Relaxed surfaces of Ba4SrSn5O15 (P4/mmm)

Miller indices refer to the conventional cell with roughly a = 4.2 Å, c = 20.9 Å. A slab's termination, or an adsorbate's site, needn't be the most stable one. Unless it was free, the lattice is the bulk crystal's, which may come from another functional.

A (001) slab (4 Ba, 15 O, 5 Sn and 1 Sr atoms), relaxed in r2SCAN with the first 10 atoms held:
25
Lattice="4.117 0 0 0 4.117 0 0 0 34.3296" pbc="T T F"
Ba 0 0 13.991
O 2.058 2.058 14.003
O 2.058 0 16.068
O 0 2.058 16.068
Sn 2.058 2.058 16.071
Ba 0 0 18.14
O 2.058 2.058 18.141
O 2.058 0 20.21
O 0 2.058 20.21
Sn 2.058 2.058 20.21
Sn 2.058 2.058 7.941
O 2.058 0 7.97
O 0 2.058 7.97
Sr 0 0 9.854
O 2.058 2.058 9.921
O 2.058 0 11.9
O 0 2.058 11.9
Sn 2.058 2.058 11.943
Ba 0 0 22.261
O 2.058 2.058 22.28
O 2.058 0 24.341
O 0 2.058 24.341
Sn 2.058 2.058 24.368
Ba 0 0 26.287
O 2.058 2.058 26.409

A (001) slab (8 Ba, 30 O, 10 Sn and 2 Sr atoms), relaxed in r2SCAN:
50
Lattice="4.117 0 0 0 8.2339 0 0 0 36.3848" pbc="T T F"
O 0 1.649 7.823
Sn 2.058 2.222 7.983
O 2.058 4.112 7.995
Ba 0 4.439 9.796
O 2.058 1.736 9.9
O 2.058 6.325 10.053
Ba 0 8.161 10.083
O 2.058 4.093 11.898
O 0 2.052 11.959
Sn 2.058 2.076 12.025
O 0 6.172 12.11
Sn 2.058 6.181 12.055
O 2.058 0.039 12.168
Ba 0 0.014 14.134
O 2.058 2.14 14.103
Ba 0 4.125 14.105
O 2.058 6.118 14.113
O 2.058 0.011 16.182
O 0 2.065 16.205
Sn 2.058 2.075 16.171
O 2.058 4.129 16.24
O 0 6.19 16.212
Sn 2.058 6.182 16.178
Sr 0 0.012 18.198
O 2.058 2.07 18.189
Sr 0 4.129 18.187
O 2.058 6.187 18.196
O 2.058 0.012 20.145
O 0 2.073 20.172
Sn 2.058 2.065 20.207
O 2.058 4.128 20.203
O 0 6.182 20.179
Sn 2.058 6.192 20.214
Ba 0 0.008 22.279
O 2.058 2.001 22.272
Ba 0 4.131 22.251
O 2.058 6.257 22.282
O 2.058 4.156 24.217
O 0 2.055 24.275
Sn 2.058 2.064 24.33
O 0 6.169 24.426
Sn 2.058 6.193 24.36
O 2.058 8.21 24.487
O 2.058 2.208 26.332
Ba 0 4.044 26.302
O 2.058 5.853 26.484
Ba 0 0.322 26.589
Sn 2.058 6.339 28.401
O 2.058 8.229 28.39
O 0 5.766 28.561

A (100) slab (12 Ba, 45 O, 15 Sn and 3 Sr atoms), relaxed in r2SCAN with the first 25 atoms held:
75
Lattice="4.117 0 0 0 20.5848 0 0 0 26.0924" pbc="T T F"
Sr 0 0 12.017
O 2.058 1.983 12.017
Ba 0 4.073 12.017
O 2.058 6.15 12.017
Ba 0 8.221 12.017
O 2.058 10.292 12.017
Ba 0 12.363 12.017
O 2.058 14.435 12.017
Ba 0 16.512 12.017
O 2.058 18.602 12.017
O 2.058 0 14.075
O 0 1.983 14.075
Sn 2.058 2.018 14.075
O 2.058 4.085 14.075
O 0 6.15 14.075
Sn 2.058 6.153 14.075
O 2.058 8.223 14.075
O 0 10.292 14.075
Sn 2.058 10.292 14.075
O 2.058 12.362 14.075
O 0 14.435 14.075
Sn 2.058 14.432 14.075
O 2.058 16.499 14.075
O 0 18.602 14.075
Sn 2.058 18.567 14.075
O 2.058 1.984 7.916
O 2.058 6.143 7.888
O 2.058 10.292 7.888
O 2.058 14.441 7.888
O 2.058 18.6 7.916
Ba 0 4.06 8.005
Ba 0 8.219 8.009
Ba 0 12.366 8.009
Ba 0 16.525 8.005
Sr 0 0 8.237
Sn 2.058 2.029 9.949
Sn 2.058 6.154 9.926
O 2.058 8.222 9.946
Sn 2.058 10.292 9.926
O 2.058 12.362 9.946
Sn 2.058 14.431 9.926
Sn 2.058 18.556 9.949
O 2.058 0 10.001
O 0 1.979 9.985
O 2.058 4.087 9.956
O 0 6.149 9.95
O 0 10.292 9.951
O 0 14.436 9.95
O 2.058 16.497 9.956
O 0 18.606 9.985
O 2.058 2.003 16.126
O 2.058 6.155 16.142
O 2.058 10.292 16.143
O 2.058 14.429 16.142
O 2.058 18.581 16.126
Sr 0 0 16.199
Ba 0 4.085 16.175
Ba 0 8.224 16.189
Ba 0 12.36 16.189
Ba 0 16.5 16.175
O 2.058 0 18.111
O 0 1.999 18.116
Sn 2.058 2.037 18.134
Sn 2.058 18.548 18.134
O 0 18.585 18.116
O 2.058 4.094 18.179
O 0 6.157 18.189
Sn 2.058 6.159 18.163
O 2.058 8.225 18.178
O 0 10.292 18.191
Sn 2.058 10.292 18.166
O 2.058 12.359 18.178
O 0 14.428 18.189
Sn 2.058 14.426 18.163
O 2.058 16.491 18.179

A (201) slab (20 Ba, 75 O, 25 Sn and 5 Sr atoms), relaxed in r2SCAN with the first 50 atoms held:
125
Lattice="4.117 0 0 0 41.3749 0 0 0 26.6602" pbc="T T F"
O 0 18.305 11.394
Sn 2.058 18.27 11.39
O 2.058 38.992 11.394
O 2.058 20.278 11.591
Sr 0 40.965 11.591
O 2.058 1.563 11.789
O 0 22.251 11.789
Sn 2.058 22.286 11.792
Ba 0 3.643 11.997
O 2.058 24.343 11.998
O 2.058 5.71 12.203
O 0 26.397 12.203
Sn 2.058 26.4 12.203
Ba 0 7.771 12.409
O 2.058 28.46 12.409
O 2.058 9.832 12.615
O 0 30.519 12.615
Sn 2.058 30.519 12.615
Ba 0 11.892 12.821
O 2.058 32.579 12.821
O 2.058 13.954 13.028
O 0 34.641 13.028
Sn 2.058 34.638 13.027
Ba 0 16.02 13.234
O 2.058 36.695 13.233
O 2.058 18.1 13.442
O 0 38.787 13.442
Sn 2.058 38.752 13.439
Sr 0 20.073 13.64
O 2.058 40.76 13.64
O 0 1.359 13.837
Sn 2.058 1.394 13.84
O 2.058 22.046 13.837
O 2.058 3.451 14.046
Ba 0 24.126 14.045
O 0 5.505 14.251
Sn 2.058 5.508 14.252
O 2.058 26.192 14.251
O 2.058 7.567 14.458
Ba 0 28.254 14.458
O 0 9.627 14.664
Sn 2.058 9.627 14.664
O 2.058 30.314 14.664
O 2.058 11.686 14.87
Ba 0 32.375 14.87
O 0 13.749 15.076
Sn 2.058 13.746 15.076
O 2.058 34.436 15.076
O 2.058 15.803 15.281
Ba 0 36.503 15.282
Ba 0 4.342 8.025
O 2.058 6.051 8.094
Ba 0 8.372 8.415
O 2.058 10.139 8.502
O 2.058 33.219 8.714
Ba 0 12.459 8.831
O 2.058 14.267 8.915
Sn 2.058 35.141 8.98
O 0 35.224 8.953
O 2.058 37.194 9.039
Ba 0 16.577 9.242
O 2.058 18.393 9.347
Sn 2.058 39.128 9.406
O 0 39.32 9.437
O 0 2.033 9.457
O 2.058 41.186 9.599
O 2.058 22.384 9.749
Sn 2.058 1.746 9.791
O 2.058 3.816 9.772
Sr 0 20.575 9.874
O 0 5.866 10.144
Sn 2.058 5.956 10.147
Ba 0 24.587 10.072
O 2.058 26.537 10.164
O 2.058 7.965 10.351
Ba 0 32.609 10.41
Sn 2.058 10.069 10.55
Ba 0 28.67 10.475
O 0 9.987 10.551
O 2.058 30.563 10.58
O 2.058 12.082 10.758
O 0 14.111 10.962
Sn 2.058 14.179 10.96
O 2.058 35.016 11.016
O 2.058 16.197 11.175
Ba 0 36.846 11.179
O 0 17.854 15.434
Sn 2.058 17.876 15.508
O 2.058 19.888 15.524
O 2.058 38.63 15.487
O 0 21.785 15.735
Sr 0 40.465 15.771
O 2.058 1.191 15.869
Sn 2.058 21.986 15.95
O 2.058 24.026 16.022
Ba 0 3.179 16.144
O 2.058 5.28 16.279
O 0 26.04 16.294
Sn 2.058 26.03 16.26
Ba 0 7.322 16.53
O 2.058 28.077 16.481
O 0 30.13 16.703
Sn 2.058 30.117 16.667
O 2.058 9.412 16.761
Ba 0 11.678 16.918
O 2.058 32.177 16.906
O 2.058 13.46 17.099
Sn 2.058 34.208 17.074
O 0 34.271 17.116
Ba 0 15.762 17.25
O 2.058 36.288 17.293
Sr 0 19.834 17.442
O 2.058 17.59 17.507
Sn 2.058 38.294 17.478
O 0 38.391 17.457
O 2.058 40.334 17.678
O 0 0.957 17.839
O 2.058 21.175 17.786
Sn 2.058 0.95 17.872
O 2.058 2.987 18.131
Sn 2.058 5.002 18.292
O 0 5.055 18.308
O 2.058 7.022 18.528
Sn 2.058 9.011 18.783
O 0 9.434 18.927

A (101) slab (12 Ba, 45 O, 15 Sn and 3 Sr atoms), relaxed in r2SCAN with the first 27 atoms held:
75
Lattice="4.117 0 0 0 20.9924 0 0 0 27.894" pbc="T T F"
O 2.058 6.852 11.92
O 2.058 17.433 11.937
O 0 8.881 12.326
Sn 2.058 8.881 12.326
Sr 0 19.378 12.326
O 2.058 0.33 12.715
O 2.058 10.911 12.732
Ba 0 2.379 13.125
O 0 12.943 13.138
Sn 2.058 12.94 13.138
O 2.058 4.416 13.532
O 2.058 14.968 13.543
Ba 0 6.447 13.938
Sn 2.058 16.995 13.949
O 0 17.03 13.956
O 2.058 8.478 14.344
O 2.058 18.974 14.344
O 0 20.918 14.733
Sn 2.058 20.953 14.74
Ba 0 10.508 14.751
O 2.058 1.987 15.146
O 2.058 12.54 15.157
O 0 4.012 15.551
Sn 2.058 4.015 15.551
Ba 0 14.576 15.564
O 2.058 6.044 15.957
O 2.058 16.626 15.974
O 0 9.427 8.06
O 2.058 18.746 8.075
Sn 2.058 9.876 8.299
Sr 0 20.079 8.551
O 2.058 1.215 8.716
O 2.058 11.805 8.718
O 0 13.717 9.14
Ba 0 3.076 9.162
Sn 2.058 13.796 9.176
O 2.058 5.248 9.506
O 2.058 15.734 9.59
Sn 2.058 17.781 9.823
Ba 0 7.082 9.925
O 0 17.898 10.068
O 2.058 9.24 10.234
O 2.058 19.758 10.498
O 0 0.758 10.733
Sn 2.058 0.774 10.688
Ba 0 11.377 10.733
O 2.058 2.791 11.135
O 2.058 13.284 11.137
O 0 4.807 11.523
Sn 2.058 4.805 11.494
Ba 0 15.492 11.469
Sr 0 18.735 16.235
Sn 2.058 8.018 16.386
O 0 8.182 16.356
O 2.058 10.146 16.75
O 2.058 20.366 16.696
Ba 0 1.615 17.167
Sn 2.058 12.101 17.177
O 0 12.242 17.183
O 2.058 3.477 17.53
O 2.058 14.235 17.786
Sn 2.058 16.276 17.932
O 0 15.958 18.218
Ba 0 5.62 18.401
O 2.058 7.865 18.403
O 2.058 18.114 18.571
O 0 20.062 18.572
Ba 0 9.542 18.667
Sn 2.058 20.125 18.689
O 2.058 1.051 19.182
O 2.058 11.845 19.204
Ba 0 13.517 19.45
O 0 2.993 19.545
Sn 2.058 3.059 19.542
O 2.058 4.949 19.996

A (100) slab (24 Ba, 90 O, 30 Sn and 6 Sr atoms), relaxed in r2SCAN with the first 80 atoms held:
150
Lattice="4.117 0 0 0 41.1695 0 0 0 28.1509" pbc="T T F"
O 2.058 0 12.017
O 0 1.983 12.017
Sn 2.058 2.018 12.017
O 2.058 4.085 12.017
O 0 6.15 12.017
Sn 2.058 6.153 12.017
O 2.058 8.223 12.017
O 0 10.292 12.017
Sn 2.058 10.292 12.017
O 2.058 12.362 12.017
O 0 14.435 12.017
Sn 2.058 14.432 12.017
O 2.058 16.499 12.017
O 0 18.602 12.017
Sn 2.058 18.567 12.017
O 2.058 20.585 12.017
O 0 22.568 12.017
Sn 2.058 22.603 12.017
O 2.058 24.67 12.017
O 0 26.735 12.017
Sn 2.058 26.738 12.017
O 2.058 28.807 12.017
O 0 30.877 12.017
Sn 2.058 30.877 12.017
O 2.058 32.947 12.017
O 0 35.02 12.017
Sn 2.058 35.016 12.017
O 2.058 37.084 12.017
O 0 39.187 12.017
Sn 2.058 39.151 12.017
Sr 0 0 14.075
O 2.058 1.983 14.075
Ba 0 4.073 14.075
O 2.058 6.15 14.075
Ba 0 8.221 14.075
O 2.058 10.292 14.075
Ba 0 12.363 14.075
O 2.058 14.435 14.075
Ba 0 16.512 14.075
O 2.058 18.602 14.075
Sr 0 20.585 14.075
O 2.058 22.568 14.075
Ba 0 24.658 14.075
O 2.058 26.735 14.075
Ba 0 28.806 14.075
O 2.058 30.877 14.075
Ba 0 32.948 14.075
O 2.058 35.02 14.075
Ba 0 37.096 14.075
O 2.058 39.187 14.075
O 2.058 0 16.134
O 0 1.983 16.134
Sn 2.058 2.018 16.134
O 2.058 4.085 16.134
O 0 6.15 16.134
Sn 2.058 6.153 16.134
O 2.058 8.223 16.134
O 0 10.292 16.134
Sn 2.058 10.292 16.134
O 2.058 12.362 16.134
O 0 14.435 16.134
Sn 2.058 14.432 16.134
O 2.058 16.499 16.134
O 0 18.602 16.134
Sn 2.058 18.567 16.134
O 2.058 20.585 16.134
O 0 22.568 16.134
Sn 2.058 22.603 16.134
O 2.058 24.67 16.134
O 0 26.735 16.134
Sn 2.058 26.738 16.134
O 2.058 28.807 16.134
O 0 30.877 16.134
Sn 2.058 30.877 16.134
O 2.058 32.947 16.134
O 0 35.02 16.134
Sn 2.058 35.016 16.134
O 2.058 37.084 16.134
O 0 39.187 16.134
Sn 2.058 39.151 16.134
O 0 18.901 7.807
O 0 2.128 7.924
O 2.058 4.162 7.855
O 0 6.213 7.908
Sn 2.058 6.176 7.933
O 2.058 8.239 7.896
O 0 10.31 7.905
Sn 2.058 10.266 7.93
O 2.058 12.333 7.907
O 0 14.44 7.915
Sn 2.058 14.352 7.944
O 2.058 16.416 7.927
Sn 2.058 18.411 7.905
Sn 2.058 2.116 7.975
O 2.058 0.159 8.073
Sr 0 41.014 9.673
Ba 0 4.078 9.95
Ba 0 8.2 9.919
Ba 0 12.31 9.929
O 2.058 18.672 9.911
O 2.058 2.194 9.994
O 2.058 6.205 9.956
O 2.058 10.313 9.952
O 2.058 14.443 9.963
Ba 0 16.438 9.969
O 2.058 22.521 9.976
O 2.058 26.708 9.975
O 2.058 30.855 9.977
O 2.058 34.973 9.979
Ba 0 37.108 10.046
O 2.058 39.007 9.987
Ba 0 24.708 10.067
Ba 0 28.836 10.074
Ba 0 32.974 10.066
Sr 0 20.715 10.185
Sr 0 0.13 17.966
Ba 0 4.123 18.084
Ba 0 8.251 18.077
Ba 0 12.389 18.085
Ba 0 16.523 18.105
O 2.058 1.937 18.175
O 2.058 6.124 18.176
O 2.058 10.27 18.174
O 2.058 14.388 18.172
O 2.058 18.422 18.164
O 2.058 22.779 18.157
Ba 0 24.663 18.201
O 2.058 26.789 18.195
Ba 0 28.785 18.232
O 2.058 30.898 18.199
Ba 0 32.895 18.222
O 2.058 35.028 18.188
Ba 0 37.023 18.182
O 2.058 39.257 18.24
Sr 0 20.43 18.478
O 2.058 20.744 20.078
O 0 22.713 20.227
Sn 2.058 22.701 20.176
O 0 26.798 20.243
Sn 2.058 26.761 20.218
O 0 30.895 20.246
Sn 2.058 30.851 20.221
O 2.058 32.918 20.244
Sn 2.058 34.936 20.207
O 0 35.025 20.236
O 2.058 37.001 20.224
Sn 2.058 38.996 20.246
O 2.058 24.747 20.296
O 2.058 28.824 20.255
O 0 39.486 20.343
